Relaxed point defects in Zr3Ni6Al2 (P-6m2)

Each is one defect in a periodic cell, named by the atoms that it adds and removes. Nearby atoms may have rearranged, and its site needn't be the most stable one. Unless it was free, the lattice is the bulk crystal's, which may come from another functional.

One Zr vacancy (Al14Ni42Zr20), relaxed in r2SCAN:
76
Lattice="-2.0414 -10.6074 0 10.207 3.5358 0 -4.0828 -7.0716 10.9983" pbc="T T T"
Zr 4.068 -4.673 0.028
Zr 8.211 2.326 0.004
Zr 2.01 -8.284 0.107
Zr 0 -4.687 0.059
Zr 8.174 -4.743 0.063
Zr 2.044 -1.173 0.064
Ni 2.036 -5.888 1.396
Ni 6.123 -5.884 1.377
Ni 0.015 -2.361 1.401
Ni 4.072 -2.355 1.367
Ni 8.16 -2.352 1.389
Ni 6.14 1.176 1.385
Ni -0.004 -9.433 1.86
Al -2.085 -10.619 2.018
Al 4.075 -7.069 1.952
Al -0.019 -7.016 2.029
Al 6.131 -3.545 2
Al 4.127 -0.032 2.023
Al 8.182 -0.002 2.112
Al 2.04 -3.522 2.183
Ni 6.09 -8.229 2.698
Ni 4.083 -4.708 2.733
Ni 6.15 -1.172 2.694
Ni -2.042 -8.266 2.843
Ni 2.011 -8.286 2.817
Ni 0.007 -4.71 2.82
Ni 2.047 -1.153 2.862
Zr 4.064 -9.337 4.034
Zr -2.141 -5.955 4.049
Zr 2.122 -6.028 4.025
Zr 4.196 -2.318 4.02
Zr -0.054 -2.244 4.01
Zr 6.052 -5.889 4.052
Ni 1.245 -10.155 4.29
Ni -1.292 -10.129 4.301
Ni -0.005 -7.951 4.301
Ni 2.006 -3.585 5.104
Ni 8.173 -0.022 5.318
Ni -0.016 -4.926 5.444
Ni -0.037 -11.833 5.535
Ni -2.114 -8.189 5.537
Ni 6.219 -8.185 5.541
Ni 4.109 -4.714 5.538
Ni 5.982 -1.087 5.527
Ni 2.086 -8.257 5.557
Ni 4.076 -7.085 6.097
Ni 6.104 -3.437 6.086
Zr -0.018 -9.403 6.732
Zr -2.028 -13.124 7.033
Zr 4.205 -9.547 7.068
Zr 6.288 -5.943 7.085
Zr -1.969 -5.774 7.106
Zr 1.964 -5.74 7.056
Zr 3.874 -2.361 7.062
Ni 2.063 -8.247 8.192
Ni -4.045 -11.811 8.34
Ni -0.042 -11.764 8.307
Ni 4.053 -11.824 8.342
Ni -1.989 -8.231 8.31
Ni 4.101 -4.725 8.262
Ni 0.005 -4.714 8.468
Al 4.094 -7.085 8.899
Al 6.126 -3.551 8.936
Al -2.018 -10.609 9.045
Al 2.025 -10.586 8.994
Al 0.04 -7.096 9.02
Al -4.089 -14.145 9.137
Al 0.009 -14.132 9.156
Ni 0.006 -9.417 9.604
Ni -2.043 -12.966 9.711
Ni 2.05 -12.956 9.692
Ni -4.059 -9.432 9.682
Ni 4.082 -9.436 9.691
Ni -2.042 -5.915 9.731
Ni 2.067 -5.899 9.683
Zr 2.061 -8.237 10.987

One Ni vacancy (Al14Ni41Zr21), relaxed in r2SCAN:
76
Lattice="-2.0414 -10.6074 0 10.207 3.5358 0 -4.0828 -7.0716 10.9983" pbc="T T T"
Zr 2.04 -8.32 0.009
Zr -0.02 -4.653 0.041
Zr 4.046 -4.676 0.027
Zr 2.095 -1.154 0.002
Ni 6.117 -5.889 1.323
Ni 0.016 -9.439 1.35
Ni 2.012 -5.873 1.373
Ni 0.033 -2.34 1.358
Ni 4.091 -2.332 1.365
Ni 8.158 -2.326 1.367
Ni 6.153 1.183 1.354
Al -2.017 -10.596 1.933
Al 4.069 -7.057 1.867
Al -0.026 -7.043 1.92
Al 6.124 -3.522 1.899
Al 4.128 -0.009 2.138
Al 8.193 0.015 2.125
Al 2.031 -3.527 2.155
Ni -2.088 -8.272 2.636
Ni 2.011 -8.262 2.666
Ni 6.129 -8.189 2.652
Ni 4.06 -4.75 2.715
Ni 2.113 -1.149 2.836
Ni 6.198 -1.142 2.821
Ni -0.014 -4.696 2.865
Zr -0.104 -9.277 3.974
Zr 4.099 -9.175 3.978
Zr -2.062 -6.137 4.037
Zr 2.027 -6.096 4.019
Zr 6.033 -5.883 4.001
Zr 4.289 -2.493 3.986
Zr -0.02 -2.155 3.954
Ni 8.147 -0.073 4.807
Ni 1.972 -10.644 4.853
Ni 2.043 -3.551 4.877
Ni -0.113 -11.765 5.512
Ni -2.097 -8.378 5.49
Ni 2.016 -8.302 5.513
Ni 6.171 -8.257 5.52
Ni 4.095 -4.762 5.489
Ni -0.007 -4.729 5.487
Ni 6.096 -1.175 5.502
Ni -0.057 -7.137 6.083
Ni 4.049 -7.137 6.141
Ni 6.094 -3.524 6.139
Zr -2.064 -13.069 6.998
Zr 0.074 -9.602 7.011
Zr 4.11 -9.624 6.993
Zr 6.265 -6 7.047
Zr -2.021 -5.67 7.032
Zr 2.018 -5.642 7.008
Zr 3.884 -2.271 6.979
Ni -1.972 -8.229 8.171
Ni 2.075 -8.224 8.153
Ni 4.137 -4.688 8.196
Ni -4.082 -11.832 8.285
Ni 4.039 -11.815 8.296
Ni -0.042 -11.802 8.357
Ni 0.001 -4.671 8.362
Al 0.038 -7.07 8.857
Al 4.093 -7.066 8.861
Al 6.156 -3.549 8.872
Al -2.036 -10.605 9.046
Al -4.101 -14.129 9.128
Al 0.011 -14.129 9.123
Al 2.037 -10.583 9.071
Ni 2.049 -12.969 9.629
Ni -4.055 -9.419 9.642
Ni 0.012 -9.393 9.646
Ni -2.026 -5.909 9.637
Ni 2.069 -5.888 9.623
Ni -2.058 -12.956 9.683
Ni 4.071 -9.405 9.656
Zr 4.076 -11.821 10.969
Zr 2.055 -8.174 10.994
Zr 4.134 -4.746 10.955

One Al vacancy (Al13Ni42Zr21), relaxed in r2SCAN:
76
Lattice="-2.0414 -10.6074 0 10.207 3.5358 0 -4.0828 -7.0716 10.9983" pbc="T T T"
Zr 2.043 -8.334 0.006
Zr 8.127 -4.756 0.055
Zr 6.132 -1.156 0.062
Ni 2.03 -5.892 1.32
Ni 4.1 -2.359 1.348
Ni 0.007 -2.305 1.335
Ni -0.011 -9.462 1.35
Ni 6.118 -5.903 1.351
Ni 8.156 -2.34 1.366
Ni 6.127 1.16 1.378
Al 0.009 -7.073 1.87
Al 4.061 -7.066 1.889
Al 2.034 -3.544 1.889
Al 6.1 -3.515 2.146
Al 4.115 -0.001 2.167
Al 8.167 -0.021 2.162
Ni 6.189 -8.249 2.635
Ni 2.01 -1.128 2.618
Ni -2.089 -8.297 2.675
Ni 2.01 -8.234 2.731
Ni 0.034 -4.702 2.71
Ni 4.068 -4.743 2.704
Ni 6.13 -1.182 2.928
Zr -0.173 -9.37 3.976
Zr 4.137 -9.16 3.985
Zr -1.825 -6.063 3.973
Zr 6.124 -6.072 3.974
Zr 2.043 -5.889 4.01
Zr 3.823 -2.448 3.966
Zr 0.145 -2.249 3.981
Ni 2.067 -10.567 4.873
Ni 6.083 -3.525 4.851
Ni 8.192 -0.036 4.884
Ni -0.017 -11.717 5.469
Ni -2.104 -8.313 5.459
Ni 6.208 -8.265 5.48
Ni 1.998 -8.175 5.451
Ni 4.037 -4.769 5.45
Ni 0.089 -4.718 5.454
Ni 6.126 -1.172 5.456
Ni 4.14 -7.172 6.058
Ni -0.136 -7.081 6.09
Ni 2.101 -3.427 6.11
Ni -2.028 -10.61 6.252
Zr -2.26 -13.144 7.008
Zr 4.061 -9.616 6.998
Zr 0.278 -9.528 6.99
Zr -2.196 -5.751 6.98
Zr 6.075 -5.624 6.98
Zr 4.278 -2.276 6.976
Zr 2.035 -5.901 7.078
Ni -0.024 -11.856 8.146
Ni -1.968 -8.247 8.121
Ni -4.116 -11.729 8.17
Ni 2.104 -8.272 8.326
Ni -0.051 -4.762 8.307
Ni 4.058 -4.645 8.275
Ni 4.087 -11.78 8.423
Al -2.031 -10.608 8.84
Al -0.038 -14.139 8.932
Al 0.009 -7.109 8.901
Al 4.106 -7.051 8.9
Al -4.103 -14.114 9.142
Al 2.038 -10.63 9.1
Al 6.155 -3.533 9.073
Ni -2.061 -12.954 9.643
Ni -4.061 -9.406 9.616
Ni 0.009 -9.444 9.627
Ni -2.027 -5.906 9.648
Ni 2.024 -12.984 9.65
Ni 4.076 -9.407 9.671
Ni 2.051 -5.903 9.668
Zr -1.992 -8.247 10.942
Zr 0.003 -11.794 10.961
Zr -4.118 -11.691 10.971
Zr 4.089 -4.741 10.98
